Relaxed surfaces of Fe3CrV4O16 (C2)

Miller indices refer to the conventional cell with roughly a = 10.0 Å, b = 9.1 Å, c = 7.0 Å, beta = 107.4°. A slab's termination, or an adsorbate's site, needn't be the most stable one. Unless it was free, the lattice is the bulk crystal's, which may come from another functional.

A (100) slab (4 Cr, 12 Fe, 64 O and 16 V atoms), relaxed in r2SCAN with the first 40 atoms held:
96
Lattice="8.907 0 0 0 13.6544 0 0 0 26.0806" pbc="T T F"
O 0.307 1.063 11.111
O 3.061 1.054 11.113
O 0.307 7.89 11.111
O 3.061 7.881 11.113
O 1.683 3.104 11.997
O 4.667 3.17 11.965
O 7.491 3.18 11.967
O 4.83 6.046 12.029
O 7.453 6.057 12.029
O 1.683 9.931 11.997
O 4.667 9.998 11.965
O 7.491 10.007 11.967
O 4.83 12.873 12.029
O 7.453 12.884 12.029
Fe 1.687 1.065 12.638
O 1.646 5.988 12.57
Fe 1.687 7.892 12.638
O 1.646 12.816 12.57
V 6.078 2.977 12.838
V 6.078 9.804 12.838
V 1.625 4.426 13.243
V 1.625 11.253 13.243
Fe 6.14 6.338 13.443
Fe 6.14 13.165 13.443
O 6.099 1.414 13.511
O 6.099 8.241 13.511
O 3 1.346 14.052
O 0.376 1.356 14.052
O 0.213 4.232 14.116
O 3.038 4.222 14.113
O 6.136 4.299 14.083
O 0.376 8.183 14.052
O 3 8.173 14.052
O 3.038 11.049 14.113
O 0.213 11.059 14.116
O 6.136 11.126 14.083
O 4.761 6.34 14.97
O 7.514 6.349 14.967
O 4.761 13.167 14.97
O 7.514 13.176 14.967
O 6.054 1.419 7.441
O 6.054 8.246 7.441
O 6.06 4.538 7.669
O 6.06 11.365 7.669
Fe 6.114 6.42 8.122
Fe 6.114 13.247 8.122
V 6.037 2.909 8.365
V 6.037 9.737 8.365
O 4.651 2.807 9.345
O 7.479 2.787 9.281
O 4.724 6.616 9.305
O 7.543 6.595 9.295
O 4.651 9.634 9.345
O 7.479 9.614 9.281
O 4.724 13.443 9.305
O 7.542 13.421 9.295
O 0.278 4.786 10.388
O 3.065 4.822 10.39
O 0.279 11.613 10.389
O 3.065 11.65 10.391
Fe 8.736 2.939 10.65
Cr 3.362 2.981 10.732
V 3.85 6.306 10.717
V 8.428 6.293 10.706
Cr 3.362 9.808 10.732
Fe 8.736 9.766 10.65
V 3.85 13.133 10.717
V 8.428 13.12 10.706
Cr 7.815 4.422 15.348
Cr 7.815 11.249 15.348
V 3.974 1.11 15.374
V 8.304 1.096 15.363
Fe 4.282 4.464 15.43
V 3.974 7.937 15.374
V 8.304 7.924 15.363
Fe 4.282 11.291 15.43
O 4.732 2.616 15.692
O 7.519 2.58 15.69
O 4.732 9.444 15.692
O 7.519 9.407 15.69
O 0.198 4.596 16.735
O 0.197 11.423 16.736
O 0.27 0.787 16.776
O 3.089 0.808 16.785
O 3.025 4.615 16.799
O 0.27 7.614 16.776
O 3.089 7.635 16.785
O 3.025 11.443 16.799
V 1.584 4.493 17.716
V 1.583 11.32 17.716
Fe 1.66 0.982 17.959
Fe 1.66 7.809 17.959
O 1.607 2.865 18.412
O 1.607 9.692 18.412
O 1.6 5.983 18.639
O 1.6 12.81 18.639

A (100) slab with OH added as an adsorbate (4 Cr, 12 Fe, 1 H, 65 O and 16 V atoms, net moment 1 μB), relaxed in r2SCAN with the first 48 atoms held:
98
Lattice="8.907 0 0 0 13.6544 0 0 0 26.0806" pbc="T T F"
O 6.054 1.419 6.191
O 6.054 8.246 6.191
O 6.06 4.538 6.419
O 6.06 11.365 6.419
Fe 6.114 6.42 6.872
Fe 6.114 13.247 6.872
V 6.037 2.909 7.115
V 6.037 9.737 7.115
O 7.479 2.787 8.031
O 7.543 6.595 8.045
O 7.479 9.614 8.031
O 7.542 13.421 8.045
O 4.651 2.807 8.095
O 4.724 6.616 8.055
O 4.651 9.634 8.095
O 4.724 13.443 8.055
O 0.278 4.786 9.138
O 3.065 4.822 9.14
O 0.279 11.613 9.139
O 3.065 11.65 9.141
Fe 8.736 2.939 9.4
Fe 8.736 9.766 9.4
Cr 3.362 2.981 9.482
V 3.85 6.306 9.467
V 8.428 6.293 9.456
Cr 3.362 9.808 9.482
V 3.85 13.133 9.467
V 8.428 13.12 9.456
O 0.307 1.063 9.861
O 3.061 1.054 9.863
O 0.307 7.89 9.861
O 3.061 7.881 9.863
O 1.683 3.104 10.747
O 4.667 3.17 10.715
O 7.491 3.18 10.717
O 1.683 9.931 10.747
O 4.667 9.998 10.715
O 7.491 10.007 10.717
O 4.83 6.046 10.779
O 7.453 6.057 10.779
O 4.83 12.873 10.779
O 7.453 12.884 10.779
O 1.646 5.988 11.32
O 1.646 12.816 11.32
Fe 1.687 1.065 11.388
Fe 1.687 7.892 11.388
V 6.078 2.977 11.588
V 6.078 9.804 11.588
V 1.596 11.255 11.937
V 1.587 4.428 11.994
O 6.096 1.397 12.216
Fe 6.132 6.305 12.2
O 6.1 8.235 12.209
Fe 6.132 13.13 12.216
O 0.31 1.335 12.685
O 0.318 8.188 12.698
O 6.177 4.314 12.797
O 2.927 8.145 12.843
O 0.156 11.078 12.778
O 2.916 1.237 12.854
O 0.127 4.282 12.868
O 2.961 4.279 12.924
O 2.966 11.075 12.877
O 6.155 11.123 12.861
O 4.773 6.361 13.763
O 7.459 6.362 13.761
O 4.793 13.134 13.84
O 7.454 13.167 13.788
V 8.314 1.074 14.055
V 3.95 7.917 14.14
V 8.309 7.916 14.061
Cr 7.817 11.235 14.079
V 3.938 1.048 14.157
Cr 7.728 4.45 14.218
Fe 4.248 11.263 14.176
Fe 4.397 4.471 14.252
O 4.705 2.55 14.358
O 7.555 2.553 14.414
O 4.722 9.426 14.401
O 7.536 9.393 14.431
O 0.363 0.776 15.417
O 6.201 4.551 15.351
O 0.356 7.6 15.422
O 0.23 11.397 15.444
O 0.113 4.606 15.454
O 3.141 0.815 15.64
O 2.984 4.556 15.553
O 3.136 7.63 15.604
O 3.033 11.407 15.589
H 6.197 3.71 15.832
V 1.561 4.468 16.453
V 1.573 11.297 16.469
Fe 1.646 0.953 16.71
Fe 1.654 7.804 16.692
O 1.537 2.867 17.167
O 1.568 9.667 17.17
O 1.556 5.938 17.374
O 1.554 12.798 17.389

A (100) slab (4 Cr, 12 Fe, 64 O and 16 V atoms), relaxed in r2SCAN with the first 48 atoms held:
96
Lattice="8.907 0 0 0 13.6544 0 0 0 26.0806" pbc="T T F"
O 6.054 1.419 6.191
O 6.054 8.246 6.191
O 6.06 4.538 6.419
O 6.06 11.365 6.419
Fe 6.114 6.42 6.872
Fe 6.114 13.247 6.872
V 6.037 2.909 7.115
V 6.037 9.737 7.115
O 7.479 2.787 8.031
O 7.543 6.595 8.045
O 7.479 9.614 8.031
O 7.542 13.421 8.045
O 4.651 2.807 8.095
O 4.724 6.616 8.055
O 4.651 9.634 8.095
O 4.724 13.443 8.055
O 0.278 4.786 9.138
O 3.065 4.822 9.14
O 0.279 11.613 9.139
O 3.065 11.65 9.141
Fe 8.736 2.939 9.4
Fe 8.736 9.766 9.4
Cr 3.362 2.981 9.482
V 3.85 6.306 9.467
V 8.428 6.293 9.456
Cr 3.362 9.808 9.482
V 3.85 13.133 9.467
V 8.428 13.12 9.456
O 0.307 1.063 9.861
O 3.061 1.054 9.863
O 0.307 7.89 9.861
O 3.061 7.881 9.863
O 1.683 3.104 10.747
O 4.667 3.17 10.715
O 7.491 3.18 10.717
O 1.683 9.931 10.747
O 4.667 9.998 10.715
O 7.491 10.007 10.717
O 4.83 6.046 10.779
O 7.453 6.057 10.779
O 4.83 12.873 10.779
O 7.453 12.884 10.779
O 1.646 5.988 11.32
O 1.646 12.816 11.32
Fe 1.687 1.065 11.388
Fe 1.687 7.892 11.388
V 6.078 2.977 11.588
V 6.078 9.804 11.588
V 1.597 4.427 11.938
V 1.596 11.254 11.938
O 6.089 1.401 12.211
Fe 6.13 6.297 12.225
O 6.088 8.228 12.212
Fe 6.13 13.124 12.225
O 0.314 1.34 12.691
O 0.32 8.167 12.698
O 2.943 1.268 12.844
O 0.158 4.245 12.777
O 2.949 8.095 12.839
O 0.156 11.074 12.776
O 2.966 4.24 12.877
O 6.155 4.294 12.858
O 2.965 11.067 12.877
O 6.153 11.122 12.859
O 4.795 6.313 13.835
O 7.456 6.342 13.784
O 4.793 13.142 13.835
O 7.455 13.169 13.786
V 8.309 1.084 14.063
Cr 7.82 4.41 14.08
V 8.309 7.91 14.066
Cr 7.82 11.237 14.081
V 3.959 1.076 14.155
Fe 4.246 4.439 14.182
V 3.959 7.902 14.153
Fe 4.245 11.267 14.181
O 4.719 2.592 14.395
O 7.537 2.562 14.424
O 4.718 9.419 14.396
O 7.535 9.388 14.422
O 0.36 0.78 15.416
O 0.229 4.574 15.442
O 0.353 7.607 15.424
O 0.23 11.399 15.441
O 3.134 0.819 15.609
O 3.038 4.576 15.59
O 3.129 7.645 15.604
O 3.04 11.404 15.591
V 1.572 4.473 16.47
V 1.574 11.3 16.47
Fe 1.648 0.971 16.711
Fe 1.648 7.798 16.712
O 1.563 2.847 17.175
O 1.565 9.675 17.176
O 1.561 5.973 17.383
O 1.56 12.8 17.382

A (100) slab (4 Cr, 12 Fe, 64 O and 16 V atoms), relaxed in HSE06+D4 with the first 48 atoms held:
96
Lattice="8.907 0 0 0 13.6544 0 0 0 26.0806" pbc="T T F"
O 6.054 1.419 6.191
O 6.054 8.246 6.191
O 6.06 4.538 6.419
O 6.06 11.365 6.419
Fe 6.114 6.42 6.872
Fe 6.114 13.247 6.872
V 6.037 2.909 7.115
V 6.037 9.737 7.115
O 7.479 2.787 8.031
O 7.543 6.595 8.045
O 7.479 9.614 8.031
O 7.542 13.421 8.045
O 4.651 2.807 8.095
O 4.724 6.616 8.055
O 4.651 9.634 8.095
O 4.724 13.443 8.055
O 0.278 4.786 9.138
O 3.065 4.822 9.14
O 0.279 11.613 9.139
O 3.065 11.65 9.141
Fe 8.736 2.939 9.4
Fe 8.736 9.766 9.4
Cr 3.362 2.981 9.482
V 3.85 6.306 9.467
V 8.428 6.293 9.456
Cr 3.362 9.808 9.482
V 3.85 13.133 9.467
V 8.428 13.12 9.456
O 0.307 1.063 9.861
O 3.061 1.054 9.863
O 0.307 7.89 9.861
O 3.061 7.881 9.863
O 1.683 3.104 10.747
O 4.667 3.17 10.715
O 7.491 3.18 10.717
O 1.683 9.931 10.747
O 4.667 9.998 10.715
O 7.491 10.007 10.717
O 4.83 6.046 10.779
O 7.453 6.057 10.779
O 4.83 12.873 10.779
O 7.453 12.884 10.779
O 1.646 5.988 11.32
O 1.646 12.816 11.32
Fe 1.687 1.065 11.388
Fe 1.687 7.892 11.388
V 6.078 2.977 11.588
V 6.078 9.804 11.588
V 1.598 4.436 11.918
V 1.598 11.263 11.918
O 6.094 1.419 12.179
Fe 6.129 6.297 12.225
O 6.094 8.246 12.179
Fe 6.129 13.125 12.225
O 0.331 1.334 12.713
O 0.331 8.161 12.713
O 2.947 1.26 12.846
O 2.95 4.247 12.848
O 0.186 4.252 12.759
O 2.947 8.087 12.846
O 0.186 11.079 12.759
O 2.95 11.074 12.848
O 6.156 4.294 12.851
O 6.156 11.122 12.851
O 4.79 6.325 13.809
O 7.462 6.355 13.758
O 4.79 13.152 13.809
O 7.462 13.183 13.758
V 3.953 1.078 14.136
V 8.315 1.086 14.052
Fe 4.236 4.441 14.145
Cr 7.823 4.415 14.053
V 3.952 7.905 14.136
V 8.315 7.913 14.052
Cr 7.823 11.243 14.053
Fe 4.236 11.268 14.145
O 4.704 2.582 14.361
O 7.549 2.551 14.385
O 4.703 9.409 14.361
O 7.549 9.378 14.385
O 0.34 0.784 15.403
O 0.253 4.563 15.411
O 0.34 7.611 15.403
O 0.253 11.39 15.411
O 3.127 0.822 15.569
O 3.028 4.57 15.556
O 3.127 7.649 15.569
O 3.028 11.398 15.556
V 1.579 4.47 16.431
V 1.579 11.297 16.431
Fe 1.647 0.978 16.678
Fe 1.647 7.805 16.678
O 1.572 2.858 17.139
O 1.572 9.685 17.139
O 1.566 5.96 17.334
O 1.565 12.787 17.333
